Relaxed point defects in Sr2SnO4 (P42/ncm)

Each is one defect in a periodic cell, named by the atoms that it adds and removes. Nearby atoms may have rearranged, and its site needn't be the most stable one. Unless it was free, the lattice is the bulk crystal's, which may come from another functional.

One interstitial Sr atom (O64Sn16Sr33, charge +2), loosely relaxed in r2SCAN:
113
Lattice="11.5457 0 0 0 11.5457 0 0 0 12.5012" pbc="T T T"
O 4.333 7.213 0.034
Sn 2.902 0.038 0.108
Sn 5.759 2.846 0.107
O 10.052 4.31 0.223
O 10.151 10.114 0.229
O 4.301 4.314 0.286
O 4.355 10.11 0.286
O 4.333 1.439 0.552
Sr 2.485 3.236 1.729
Sr 6.172 11.195 1.73
Sr 11.538 0.058 1.845
Sr 8.669 2.825 1.847
Sr 5.876 5.843 1.803
Sr 11.502 5.851 1.823
Sr 2.785 8.583 1.804
Sr 8.702 8.575 1.823
O 8.621 0.105 2.027
O 0.038 2.782 2.026
O 2.602 5.902 1.982
O 8.5 5.982 2
O 0.166 8.443 1.998
O 6.059 8.527 1.984
O 2.566 0.044 2.157
O 6.093 2.844 2.157
Sr 4.328 1.446 3.122
O 2.923 3.205 4.09
O 5.722 11.224 4.088
O 11.336 5.608 4.249
O 5.668 5.732 4.22
O 2.993 8.695 4.22
O 8.873 8.818 4.247
O 8.79 3.171 4.265
O 11.415 11.26 4.262
Sr 11.478 2.987 4.444
Sr 2.949 5.78 4.4
Sr 8.745 5.813 4.425
Sr 5.716 8.649 4.401
Sr 11.467 8.612 4.423
Sr 8.736 11.441 4.442
Sr 6.126 3.283 4.519
Sr 2.539 11.142 4.517
O 4.342 1.454 5.693
O 1.462 1.408 5.964
O 7.213 1.462 5.958
O 1.467 7.159 6.022
O 7.207 7.258 6.019
Sn 5.735 0.013 6.136
Sn 2.927 2.87 6.14
O 10.111 1.448 6.213
Sn 8.691 2.899 6.317
O 1.473 4.296 6.297
O 7.309 4.435 6.325
Sn 0.013 5.752 6.297
Sn 5.791 5.82 6.296
O 4.338 7.223 6.302
O 10.109 7.219 6.309
Sn 2.871 8.611 6.295
Sn 8.649 8.676 6.294
O 1.341 9.984 6.315
O 7.177 10.121 6.288
Sn 11.517 11.529 6.315
O 4.41 4.292 6.401
O 4.237 10.153 6.399
O 10.157 4.291 6.622
O 10.041 10.147 6.616
Sr 2.885 0.047 8.124
Sr 8.501 0.074 8.064
Sr 0.154 2.803 8.062
Sr 5.772 2.836 8.121
Sr 2.856 5.82 8.089
Sr 8.592 5.867 8.101
Sr 0.066 8.564 8.103
Sr 5.806 8.613 8.089
O 5.737 0.272 8.187
O 2.931 2.609 8.19
O 0.279 0.235 8.308
O 8.383 2.639 8.309
O 5.913 5.932 8.326
O 0.254 5.964 8.313
O 2.749 8.505 8.325
O 8.409 8.471 8.311
O 11.387 3.022 10.422
O 3.131 5.493 10.439
O 8.847 5.52 10.436
O 5.532 8.936 10.441
O 11.354 8.911 10.437
O 8.817 11.405 10.424
O 3.164 0.038 10.559
Sr 5.728 0 10.625
O 5.499 2.844 10.557
Sr 2.937 2.885 10.624
Sr 11.451 5.706 10.646
Sr 8.754 8.726 10.646
Sr 8.705 2.915 10.659
Sr 5.696 5.616 10.686
Sr 2.966 8.816 10.685
Sr 11.499 11.513 10.66
O 7.177 7.158 12.131
O 1.488 7.275 12.127
O 7.176 1.357 12.348
O 1.49 1.531 12.348
O 10.106 1.438 12.448
O 1.331 4.427 12.426
Sn 2.872 5.802 12.431
O 10.105 7.212 12.439
Sn 5.789 8.627 12.433
O 7.327 10.005 12.428
Sn 11.499 2.901 12.452
O 7.189 4.295 12.456
Sn 8.641 5.76 12.453
Sn 0.02 8.669 12.452
O 1.468 10.137 12.456
Sn 8.708 11.527 12.454

One interstitial Sn atom (O64Sn17Sr32, charge +4), loosely relaxed in r2SCAN:
113
Lattice="11.5457 0 0 0 11.5457 0 0 0 12.5012" pbc="T T T"
Sn 5.819 2.886 0.044
Sn 8.695 0.024 0.085
O 4.501 1.257 0.111
O 10.35 1.284 0.113
Sn 8.612 5.755 0.063
O 4.465 6.995 0.143
Sn 5.768 8.636 0.082
Sn 0.004 8.694 0.094
O 7.117 10.209 0.051
Sn 2.888 11.466 0.114
O 9.924 4.177 0.162
O 10.17 7.13 0.301
O 4.159 9.908 0.325
O 9.993 10.008 0.298
Sr 0.092 5.639 1.847
O 0.333 2.936 1.917
Sr 2.873 2.871 1.86
Sr 8.64 2.855 1.891
O 2.749 5.573 1.911
Sr 5.869 5.796 1.924
Sr 2.865 8.426 1.871
Sr 8.58 8.569 1.868
Sr 0.016 11.46 1.903
Sr 5.889 11.528 1.882
O 5.773 3.004 2.042
O 8.493 0.204 2.104
O 2.558 0.268 2.052
O 8.415 5.72 2.09
O 5.956 8.523 2.102
O 0.328 8.719 2.093
O 8.976 3.076 4.23
O 5.448 5.552 4.249
O 3.054 8.741 4.206
O 8.988 8.781 4.198
O 5.462 11.492 4.201
O 11.466 11.543 4.25
O 2.855 3.115 4.298
Sr 0.007 2.835 4.368
O 0.117 5.439 4.357
Sr 2.906 5.71 4.373
Sr 2.891 11.477 4.423
Sr 5.644 2.964 4.452
Sr 8.859 5.67 4.476
Sr 0.002 8.657 4.469
Sr 5.705 8.728 4.453
Sr 8.773 11.453 4.457
O 7.175 1.474 5.928
O 7.303 7.152 5.902
O 1.577 7.116 6.128
O 7.222 10.083 6.114
Sn 5.774 0.016 6.212
Sn 8.644 2.869 6.227
O 7.209 4.309 6.222
Sn 5.809 5.786 6.227
Sn 8.697 8.621 6.212
Sn 2.914 8.691 6.231
O 1.438 10.075 6.177
O 10.032 1.341 6.274
O 1.444 1.47 6.278
Sn 2.87 2.913 6.303
O 10.186 7.171 6.282
O 4.46 7.343 6.289
Sn 0.006 11.499 6.27
O 4.295 1.5 6.395
Sn 0.084 5.709 6.415
O 4.305 10.169 6.441
O 10.128 10.059 6.47
O 4.295 4.341 6.599
O 10.131 4.301 6.579
O 1.492 4.219 6.985
Sr 11.225 2.532 8.023
Sr 3.148 6.166 7.993
Sr 5.851 2.782 8.058
Sr 8.591 5.872 8.07
Sr 0.064 8.652 8.107
Sr 5.875 8.719 8.059
Sr 2.849 11.503 8.096
Sr 8.59 11.504 8.057
O 6.031 0.051 8.245
O 0.134 0.007 8.314
O 8.489 2.655 8.274
O 5.967 5.985 8.26
O 8.453 8.537 8.263
O 2.766 8.679 8.297
O 0.162 6.04 8.447
O 3.014 2.517 8.931
Sr 1.558 4.247 9.625
O 11.21 2.85 10.392
O 3.111 6.008 10.377
O 3.353 0.043 10.542
O 5.563 2.495 10.484
O 8.757 5.76 10.502
O 5.621 8.726 10.525
O 11.237 8.707 10.547
O 8.75 11.418 10.524
Sr 5.788 5.998 10.641
Sr 5.984 11.422 10.644
Sr 8.698 2.964 10.661
Sr 2.986 8.665 10.7
Sr 8.654 8.757 10.703
Sr 11.369 11.506 10.668
Sn 3.555 2.125 10.812
Sr 11.172 6.191 10.761
O 1.838 1.753 11.993
O 3.944 3.864 12.118
O 1.139 4.627 12.09
O 6.959 4.503 12.3
O 1.3 10.297 12.286
O 7.404 1.627 12.421
Sn 0.026 2.918 12.405
Sn 2.86 5.725 12.38
O 7.331 7.335 12.369
O 1.562 7.361 12.38

One interstitial Sn atom (O64Sn17Sr32, charge +2), loosely relaxed in r2SCAN:
113
Lattice="11.5457 0 0 0 11.5457 0 0 0 12.5012" pbc="T T T"
Sn 8.689 0.02 0.058
Sn 0.007 2.856 0.052
O 10.075 10.048 0.116
O 4.274 1.475 0.187
O 4.367 4.365 0.17
O 10.156 4.398 0.197
O 4.382 10.141 0.163
O 10.123 7.243 0.263
O 9.939 1.622 0.367
Sr 8.343 3.236 1.712
Sr 5.818 0.027 1.809
Sr 2.874 2.967 1.802
Sr 0.138 5.755 1.778
Sr 5.781 5.835 1.804
Sr 3.054 8.568 1.837
Sr 8.532 8.643 1.786
Sn 0.586 10.899 1.849
O 5.909 2.88 2.013
O 8.34 5.812 1.979
O 2.759 5.89 1.997
O 5.903 8.516 2.004
O 0.451 8.755 1.983
O 2.679 11.306 2.01
O 0.29 3.014 2.092
O 8.373 11.509 2.105
Sr 10.284 1.292 2.94
O 8.878 3.157 4.043
O 0.18 11.148 4.123
O 3.066 3.071 4.215
O 5.572 5.625 4.22
O 11.441 5.767 4.194
O 8.817 8.7 4.2
O 5.64 11.275 4.239
O 3.127 8.774 4.267
Sr 5.69 2.985 4.412
Sr 2.995 5.822 4.422
Sr 8.731 5.763 4.383
Sr 5.703 8.635 4.442
Sr 11.496 8.613 4.429
Sr 0.283 3.282 4.491
Sr 8.333 11.19 4.491
Sr 2.935 11.431 4.467
O 10.057 1.293 5.652
O 7.193 1.465 5.901
O 1.379 1.526 5.98
O 7.21 7.204 6.002
O 1.399 7.304 6.032
Sn 8.74 2.838 6.082
O 7.34 4.334 6.19
O 1.612 4.482 6.189
Sn 0.006 11.533 6.17
O 4.271 1.366 6.254
Sn 2.924 2.896 6.27
Sn 5.82 5.729 6.264
Sn 0.041 5.798 6.269
O 10.069 7.133 6.308
O 4.326 7.151 6.329
Sn 8.674 8.603 6.269
Sn 2.911 8.656 6.318
O 7.197 10.037 6.29
Sn 5.763 11.53 6.294
O 10.272 4.211 6.369
O 10.136 10.045 6.375
O 1.52 10.17 6.363
O 4.46 4.22 6.549
O 4.362 10.073 6.616
Sr 8.697 0.03 8.092
Sr 2.799 0.103 8.062
O 8.697 2.622 8.147
Sr 0.031 2.832 8.113
Sr 5.975 2.808 8.052
Sr 2.853 5.81 8.081
Sr 8.665 5.782 8.065
Sr 5.886 8.534 8.072
Sr 0.067 8.572 8.066
O 11.505 0.264 8.21
O 6.086 0.249 8.283
O 2.618 2.729 8.278
O 0.19 5.852 8.292
O 6.07 5.864 8.292
O 2.674 8.418 8.326
O 8.519 8.516 8.291
O 5.554 2.902 10.426
O 3.111 5.61 10.425
O 8.971 5.759 10.435
O 5.608 8.823 10.415
O 11.296 8.771 10.401
O 3.138 11.471 10.407
O 8.919 0.081 10.51
O 11.291 2.888 10.514
Sr 8.748 2.822 10.643
Sr 2.961 2.927 10.637
Sr 5.708 5.711 10.648
Sr 3.01 8.694 10.64
Sr 5.757 11.514 10.634
Sr 11.507 5.653 10.656
Sr 8.724 8.695 10.651
Sr 11.469 11.54 10.66
O 1.469 1.439 12.248
O 1.414 7.174 12.206
O 7.229 7.23 12.215
O 7.158 1.402 12.344
O 7.229 4.327 12.265
O 1.48 10.076 12.324
Sn 2.921 0.007 12.416
O 1.478 4.297 12.391
Sn 2.898 5.774 12.44
Sn 8.681 5.809 12.441
Sn 0.004 8.623 12.395
Sn 5.799 8.675 12.44
O 7.256 10.101 12.402
Sn 5.751 2.879 12.453
O 4.327 7.244 12.475

One interstitial Sn atom (O64Sn17Sr32, charge +3, atomic moments summing to 0.8 μB), loosely relaxed in r2SCAN:
113
Lattice="11.5457 0 0 0 11.5457 0 0 0 12.5012" pbc="T T T"
O 7.201 10.132 0.014
Sn 8.682 0.016 0.06
O 4.369 1.397 0.104
O 10.21 1.4 0.094
Sn 5.797 2.884 0.059
Sn 8.617 5.76 0.064
O 4.359 7.177 0.136
Sn 5.767 8.66 0.072
Sn 11.542 8.7 0.091
Sn 2.877 11.51 0.119
O 4.308 4.299 0.15
O 10.042 4.287 0.198
O 10.091 7.215 0.263
O 4.264 10.059 0.305
O 10.079 10.096 0.318
Sr 0.03 0.021 1.88
Sr 5.885 0.015 1.867
Sr 2.858 2.909 1.867
Sr 8.61 2.855 1.873
Sr 0.091 5.715 1.871
Sr 5.802 5.774 1.866
Sr 2.843 8.516 1.858
Sr 8.567 8.593 1.864
O 0.324 2.887 1.955
O 2.656 5.732 1.997
O 2.587 0.226 2.082
O 8.469 0.183 2.081
O 5.953 2.82 2.074
O 8.383 5.751 2.082
O 0.307 8.642 2.091
O 5.97 8.553 2.091
O 8.966 3.07 4.216
O 5.492 5.558 4.229
O 3.042 8.743 4.203
O 8.955 8.75 4.203
O 5.511 11.414 4.193
O 11.426 11.465 4.224
O 2.887 3.112 4.325
Sr 0.017 2.872 4.385
O 0.067 5.476 4.355
Sr 2.912 5.722 4.4
Sr 5.709 8.711 4.439
Sr 8.758 11.45 4.435
Sr 2.916 11.498 4.435
Sr 5.659 2.945 4.451
Sr 8.82 5.686 4.457
Sr 11.539 8.653 4.458
O 7.201 1.447 5.932
O 7.281 7.157 5.953
O 7.237 10.072 6.132
O 1.434 1.443 6.185
Sn 8.656 2.862 6.217
O 7.216 4.298 6.237
Sn 5.807 5.765 6.231
O 1.546 7.134 6.153
Sn 8.696 8.613 6.226
Sn 2.914 8.68 6.223
O 1.451 10.076 6.199
Sn 0.002 11.488 6.249
Sn 5.79 11.536 6.209
O 10.043 1.339 6.254
O 4.327 1.456 6.294
O 10.17 7.166 6.301
O 4.432 7.299 6.256
Sn 2.884 2.877 6.367
Sn 0.07 5.711 6.417
O 4.332 10.126 6.447
O 10.135 10.043 6.463
O 4.316 4.331 6.577
O 10.13 4.286 6.565
O 1.479 4.243 6.92
Sr 11.244 2.524 8.016
Sr 5.872 2.76 8.035
Sr 3.169 6.156 8.006
Sr 2.845 11.454 8.04
Sr 8.605 5.856 8.097
Sr 0.052 8.63 8.118
Sr 5.878 8.685 8.073
Sr 8.601 11.484 8.068
O 0.132 0.021 8.309
O 6.021 0.069 8.251
O 8.507 2.645 8.278
O 5.934 5.979 8.285
O 8.464 8.537 8.277
O 2.777 8.649 8.299
O 0.138 6.025 8.461
O 2.958 2.456 8.578
Sr 1.58 4.241 9.597
O 11.232 2.91 10.396
O 3.146 5.958 10.41
O 3.32 0.068 10.493
O 5.478 2.64 10.469
O 8.781 5.791 10.505
O 11.237 8.713 10.543
O 5.609 8.788 10.516
O 8.801 11.396 10.505
Sn 3.451 2.121 10.641
Sr 8.728 2.93 10.685
Sr 5.738 5.863 10.701
Sr 2.997 8.64 10.715
Sr 8.649 8.699 10.707
Sr 5.944 11.423 10.66
Sr 11.388 11.488 10.693
Sr 11.203 6.157 10.806
O 1.627 1.574 12.101
O 1.252 4.553 12.12
O 7.277 1.498 12.311
O 7.146 4.349 12.28
O 1.387 10.208 12.302
Sn 0.033 2.921 12.43
Sn 2.878 5.761 12.45
O 7.223 7.241 12.355
O 1.492 7.312 12.353

O in place of one Sr atom (O65Sn16Sr31, charge -2), loosely relaxed in r2SCAN:
112
Lattice="11.5457 0 0 0 11.5457 0 0 0 12.5012" pbc="T T T"
Sn 0.001 2.864 0.007
O 7.161 4.385 0.037
O 4.382 7.17 0.026
Sn 11.54 8.669 0.018
Sn 8.659 11.544 0.034
O 10.035 4.299 0.204
O 4.292 10.039 0.215
O 9.958 9.964 0.19
O 4.283 4.279 0.281
Sr 5.712 0.059 1.83
Sr 2.797 2.799 1.796
Sr 8.574 2.783 1.795
Sr 0.055 5.734 1.787
Sr 5.825 5.817 1.805
Sr 2.774 8.586 1.795
Sr 8.596 8.595 1.839
O 8.271 0.207 2.018
O 3.08 0.283 1.969
O 5.933 2.671 1.995
O 0.283 3.143 1.993
O 2.687 5.947 2.008
O 8.469 5.994 2.029
O 0.213 8.286 2.001
O 5.972 8.466 2.042
O 11.462 0.598 3.499
O 3.045 3.01 4.198
O 8.896 3.099 4.173
O 5.553 5.483 4.154
O 11.332 5.704 4.214
O 2.908 8.926 4.226
O 9.006 8.891 4.222
O 5.398 11.344 4.211
Sr 11.525 2.912 4.343
Sr 0 8.524 4.339
Sr 2.66 11.52 4.252
Sr 9.035 11.517 4.251
Sr 5.68 2.891 4.371
Sr 2.938 5.677 4.393
Sr 8.746 5.682 4.386
Sr 5.655 8.793 4.399
O 0.035 11.016 4.447
O 7.252 1.397 5.836
O 7.243 7.203 5.84
O 1.456 1.398 6.039
O 1.466 7.18 6.005
O 4.355 7.243 6.082
Sn 5.763 0 6.197
O 10.144 1.408 6.173
Sn 8.669 2.848 6.196
Sn 2.883 2.875 6.24
O 1.428 4.307 6.167
O 7.212 4.303 6.218
Sn 5.781 5.773 6.165
Sn 8.673 8.679 6.237
O 7.186 10.071 6.184
O 4.378 1.505 6.32
Sn 11.54 5.751 6.254
O 10.106 7.208 6.334
Sn 2.882 8.666 6.274
O 10.086 4.322 6.527
O 4.306 4.357 6.478
Sn 0.018 11.526 6.484
O 1.437 10.073 6.568
O 4.329 10.092 6.588
O 10.107 10.103 6.718
Sr 5.854 2.849 8.047
Sr 8.558 5.836 8.047
Sr 2.881 0.12 8.099
Sr 8.537 0.065 8.087
Sr 0.067 2.876 8.117
Sr 2.861 5.804 8.071
Sr 0.095 8.491 8.116
Sr 5.814 8.584 8.062
O 5.989 0.214 8.25
O 8.464 2.647 8.23
O 5.952 5.988 8.206
O 2.689 2.783 8.281
O 0.232 5.864 8.294
O 2.8 8.317 8.296
O 8.371 8.422 8.262
O 0.19 0.349 8.446
O 5.629 3.186 10.411
O 3.195 5.607 10.429
O 8.767 5.575 10.425
O 5.594 8.792 10.438
O 3.074 11.308 10.439
O 11.302 3.078 10.46
O 11.346 8.848 10.458
O 8.828 11.356 10.464
Sr 8.727 2.936 10.648
Sr 5.756 5.754 10.627
Sr 2.977 2.988 10.661
Sr 11.449 5.692 10.684
Sr 2.972 8.72 10.663
Sr 8.726 8.752 10.661
Sr 5.73 11.454 10.66
Sr 11.462 11.488 10.799
O 1.514 1.52 12.177
O 7.239 1.487 12.152
O 1.481 7.231 12.153
O 7.258 7.264 12.23
O 4.377 1.419 12.287
O 1.424 4.376 12.308
O 10.148 7.148 12.437
Sn 2.863 0.003 12.485
O 10.045 1.494 12.466
Sn 5.773 2.886 12.451
Sn 2.893 5.771 12.458
Sn 8.651 5.776 12.484
Sn 5.775 8.663 12.493
O 1.493 10.046 12.451
O 7.146 10.152 12.457

O in place of one Sr atom (O65Sn16Sr31, charge -4), relaxed in r2SCAN:
112
Lattice="11.5457 0 0 0 11.5457 0 0 0 12.5012" pbc="T T T"
Sn 8.661 5.759 0.007
O 4.383 7.167 0.046
Sn 0.012 8.655 0.008
Sn 2.855 11.537 0.001
Sn 0.034 2.85 0.088
O 7.136 4.396 0.068
Sn 8.677 11.519 0.052
O 9.999 9.955 0.159
O 4.314 10.053 0.218
O 4.307 4.286 0.27
O 10.063 4.288 0.318
Sr 2.992 2.76 1.839
Sr 0.115 5.732 1.809
Sr 5.83 5.83 1.831
Sr 2.788 8.599 1.799
Sr 8.57 8.671 1.832
Sr 5.693 0.009 1.854
Sr 8.561 2.788 1.936
O 3.029 0.221 2.008
O 5.82 2.623 2.026
O 0.656 3.269 1.952
O 2.736 5.975 2.014
O 8.438 6.067 2.017
O 0.231 8.282 1.997
O 5.966 8.488 2.026
O 8.123 11.307 1.978
O 10.075 1.685 3.088
Sr 0.074 2.769 4.218
O 3.097 3.029 4.238
O 5.556 5.516 4.215
O 11.342 5.648 4.205
O 8.983 8.756 4.224
O 2.94 8.894 4.24
O 5.4 11.308 4.239
Sr 9.145 11.52 4.156
O 8.239 3.476 4.288
Sr 0.022 8.635 4.347
Sr 2.755 11.443 4.341
Sr 5.766 2.93 4.42
Sr 2.93 5.655 4.411
Sr 8.762 5.824 4.374
Sr 5.675 8.754 4.419
O 0.136 11.052 4.424
O 7.248 1.374 5.947
O 7.242 7.178 5.913
O 1.453 7.178 5.99
O 1.513 1.385 6.054
O 4.346 7.235 6.093
O 10.141 1.478 6.18
Sn 8.629 2.898 6.188
O 1.448 4.316 6.227
Sn 11.537 5.732 6.235
Sn 5.773 5.767 6.25
O 7.138 9.999 6.208
Sn 5.771 11.521 6.225
Sn 2.893 2.874 6.269
Sn 2.877 8.641 6.299
Sn 8.673 8.667 6.25
O 4.386 1.482 6.36
O 10.126 7.216 6.352
Sn 0.02 11.508 6.36
O 4.301 4.352 6.547
O 10.048 4.353 6.506
O 7.136 4.305 6.598
O 4.299 10.099 6.601
O 1.46 10.05 6.656
O 10.078 10.1 6.687
Sr 2.825 0.115 8.101
Sr 8.607 0.101 8.064
Sr 5.857 2.776 8.094
Sr 11.541 2.842 8.087
Sr 2.85 5.779 8.096
Sr 8.564 5.832 8.079
Sr 0.073 8.503 8.104
Sr 5.81 8.599 8.079
O 6.012 0.151 8.284
O 8.547 2.619 8.264
O 2.682 2.744 8.314
O 0.204 5.873 8.291
O 5.872 6.101 8.279
O 2.79 8.262 8.313
O 8.401 8.416 8.288
O 0.134 0.323 8.367
O 5.653 3.131 10.444
O 3.237 5.611 10.434
O 5.503 8.774 10.427
O 11.381 8.849 10.445
O 3.065 11.303 10.443
O 11.289 3.031 10.495
O 8.8 5.498 10.457
O 8.876 11.409 10.463
Sr 5.747 5.739 10.649
Sr 8.759 2.878 10.691
Sr 2.969 2.977 10.68
Sr 11.442 5.659 10.674
Sr 2.954 8.702 10.66
Sr 8.756 8.758 10.666
Sr 5.712 11.448 10.675
Sr 11.461 11.516 10.773
O 1.519 1.495 12.16
O 7.238 1.45 12.234
O 1.428 4.396 12.177
O 1.492 7.223 12.156
O 7.259 7.246 12.177
O 7.177 10.09 12.25
O 4.363 1.412 12.32
O 10.162 7.135 12.402
O 10.069 1.467 12.465
Sn 5.788 2.867 12.484
Sn 2.898 5.758 12.46
Sn 5.78 8.649 12.463
O 1.508 10.028 12.457

O in place of one Sr atom (O65Sn16Sr31, charge -1, atomic moments summing to 0.9 μB), loosely relaxed in r2SCAN:
112
Lattice="11.5457 0 0 0 11.5457 0 0 0 12.5012" pbc="T T T"
Sn 2.862 0.005 0.034
O 10.062 1.488 0.005
Sn 0.015 2.858 0.041
O 7.179 4.368 0.023
O 4.379 7.172 0.017
Sn 0.007 8.672 0.03
Sn 8.684 11.541 0.05
O 10.059 4.299 0.23
O 9.991 9.98 0.222
O 4.307 10.052 0.226
O 4.298 4.288 0.258
Sr 5.74 0.067 1.795
Sr 2.823 2.807 1.812
Sr 8.585 2.783 1.8
Sr 0.071 5.743 1.788
Sr 5.826 5.815 1.803
Sr 2.793 8.578 1.789
Sr 8.604 8.587 1.815
O 8.268 0.198 2.04
O 3.058 0.263 2.036
O 5.939 2.699 2.01
O 0.294 3.096 2.035
O 2.71 5.933 2.01
O 8.465 5.986 2.026
O 0.219 8.262 2.016
O 5.989 8.454 2.032
O 11.107 0.523 3.247
O 11.515 11.124 4.144
O 3.119 3.087 4.211
O 8.818 3.125 4.2
O 5.579 5.534 4.206
O 11.298 5.654 4.223
O 3.072 8.861 4.194
O 8.927 8.885 4.213
O 5.582 11.321 4.218
Sr 11.51 8.536 4.341
Sr 5.711 2.933 4.387
Sr 11.466 2.984 4.352
Sr 2.964 5.684 4.387
Sr 8.71 5.7 4.389
Sr 5.694 8.716 4.391
Sr 2.969 11.472 4.35
Sr 8.637 11.482 4.355
O 1.428 1.393 5.856
O 7.217 1.429 5.939
O 7.241 7.207 5.913
O 1.474 7.173 5.954
O 10.13 1.405 6.091
Sn 2.874 2.869 6.232
Sn 8.668 2.866 6.228
O 1.418 4.298 6.199
Sn 5.775 5.769 6.236
O 4.347 7.236 6.209
Sn 2.876 8.661 6.226
Sn 8.676 8.67 6.238
O 1.379 10.081 6.178
O 7.204 10.085 6.22
Sn 5.763 11.537 6.246
O 4.332 1.443 6.255
O 7.208 4.308 6.296
Sn 11.543 5.759 6.257
O 10.125 7.234 6.308
Sn 0.015 0.014 6.384
O 4.302 10.112 6.55
O 4.311 4.336 6.568
O 10.09 4.326 6.551
O 10.11 10.148 6.551
Sr 8.566 0.044 8.116
Sr 2.852 0.064 8.118
Sr 5.859 2.815 8.065
Sr 0.052 2.863 8.127
Sr 2.836 5.856 8.069
Sr 8.581 5.856 8.074
Sr 0.069 8.565 8.105
Sr 5.84 8.594 8.073
O 5.974 0.187 8.281
O 8.525 2.606 8.255
O 2.638 2.657 8.256
O 0.231 5.927 8.289
O 5.986 6.019 8.258
O 2.656 8.478 8.256
O 8.451 8.489 8.271
O 0.232 0.256 8.369
O 5.625 3.141 10.415
O 3.164 5.603 10.416
O 8.814 5.555 10.431
O 5.575 8.817 10.435
O 11.338 3.037 10.477
O 11.371 8.868 10.463
O 3.049 11.338 10.467
O 8.867 11.371 10.479
Sr 5.74 5.733 10.65
Sr 8.751 2.92 10.675
Sr 2.961 2.955 10.662
Sr 11.469 5.697 10.689
Sr 2.943 8.741 10.67
Sr 8.756 8.756 10.686
Sr 5.713 11.461 10.692
Sr 11.495 11.5 10.812
O 1.525 1.519 12.227
O 7.241 1.471 12.182
O 1.484 7.23 12.16
O 7.262 7.253 12.202
O 4.374 1.418 12.348
O 1.428 4.369 12.34
O 10.149 7.159 12.434
Sn 5.777 2.883 12.46
Sn 2.895 5.768 12.456
Sn 8.663 5.77 12.482
Sn 5.781 8.654 12.486
O 1.496 10.053 12.479
O 7.171 10.139 12.451

O in place of one Sr atom (O65Sn16Sr31, charge -3, atomic moments summing to 0.9 μB), loosely relaxed in r2SCAN:
112
Lattice="11.5457 0 0 0 11.5457 0 0 0 12.5012" pbc="T T T"
Sn 0.025 2.838 0.036
Sn 0.021 8.644 0.012
Sn 2.873 11.526 0.006
Sn 8.692 11.525 0.027
O 10.052 1.489 0.062
O 7.201 4.339 0.141
O 4.386 7.166 0.065
O 4.336 10.045 0.23
O 10.017 9.969 0.161
O 4.331 4.289 0.264
O 10.09 4.301 0.292
Sr 5.729 0.009 1.835
Sr 2.913 2.779 1.803
Sr 0.11 5.712 1.798
Sr 5.879 5.813 1.839
Sr 2.802 8.553 1.79
Sr 8.628 8.66 1.819
Sr 8.561 2.737 1.895
O 8.269 0.03 2.014
O 3.065 0.249 2.009
O 5.821 2.58 2.001
O 0.431 3.074 1.997
O 2.703 5.912 2.004
O 8.511 6.133 1.991
O 0.205 8.271 2.006
O 6.029 8.478 2.022
O 9.459 2.245 4.119
O 7.957 3.704 4.098
O 3 3.021 4.222
O 5.481 5.563 4.195
O 11.439 5.59 4.187
O 8.971 8.777 4.225
O 2.997 8.863 4.204
O 5.46 11.285 4.219
Sr 0.209 2.783 4.321
Sr 8.863 5.914 4.334
Sr 0.033 8.761 4.35
Sr 8.92 11.411 4.319
Sr 5.655 2.914 4.386
Sr 2.924 5.66 4.393
Sr 5.693 8.713 4.403
O 11.458 11.284 4.356
Sr 2.841 11.444 4.351
O 7.288 1.351 5.863
O 7.274 7.147 5.89
Sn 8.667 2.867 6.043
O 1.514 7.125 5.988
O 1.55 1.341 6.051
Sn 0.014 5.725 6.219
Sn 5.784 5.747 6.217
O 4.398 7.265 6.172
O 7.167 10 6.187
Sn 5.788 11.516 6.218
O 4.422 1.492 6.287
Sn 2.91 2.853 6.285
O 1.395 4.228 6.253
O 10.193 7.242 6.28
Sn 2.898 8.632 6.264
Sn 8.686 8.635 6.272
O 10.018 4.366 6.367
O 1.409 9.993 6.382
Sn 0.011 11.512 6.353
O 10.165 1.448 6.508
O 7.119 4.247 6.478
O 4.259 4.376 6.515
O 4.295 10.117 6.575
O 10.061 10.102 6.677
Sr 2.821 0.064 8.102
Sr 8.609 0.154 8.08
Sr 0.006 2.82 8.1
Sr 5.896 2.802 8.076
Sr 8.56 5.72 8.055
Sr 2.848 5.814 8.081
Sr 0.092 8.536 8.095
Sr 5.831 8.564 8.071
O 8.484 2.714 8.227
O 6.027 0.169 8.261
O 2.721 2.696 8.314
O 0.182 5.841 8.271
O 5.911 6.03 8.26
O 2.737 8.354 8.294
O 8.41 8.359 8.284
O 0.29 0.162 8.374
O 5.686 3.163 10.444
O 8.785 5.469 10.449
O 3.206 5.607 10.429
O 5.537 8.785 10.432
O 11.417 8.858 10.45
O 11.293 3.008 10.482
O 3.071 11.28 10.453
O 8.91 11.416 10.462
Sr 5.757 5.727 10.638
Sr 8.738 2.887 10.659
Sr 2.99 2.959 10.666
Sr 11.458 5.648 10.67
Sr 2.955 8.707 10.663
Sr 8.777 8.745 10.655
Sr 5.707 11.43 10.664
Sr 11.505 11.469 10.757
O 7.23 1.428 12.196
O 1.52 1.478 12.169
O 1.491 7.198 12.167
O 7.256 7.221 12.155
O 4.359 1.416 12.285
O 1.452 4.346 12.269
O 10.161 7.15 12.341
O 7.204 10.096 12.349
Sn 5.794 2.858 12.473
Sn 2.913 5.748 12.459
Sn 8.681 5.756 12.491
Sn 5.798 8.637 12.472
O 1.531 10.008 12.492
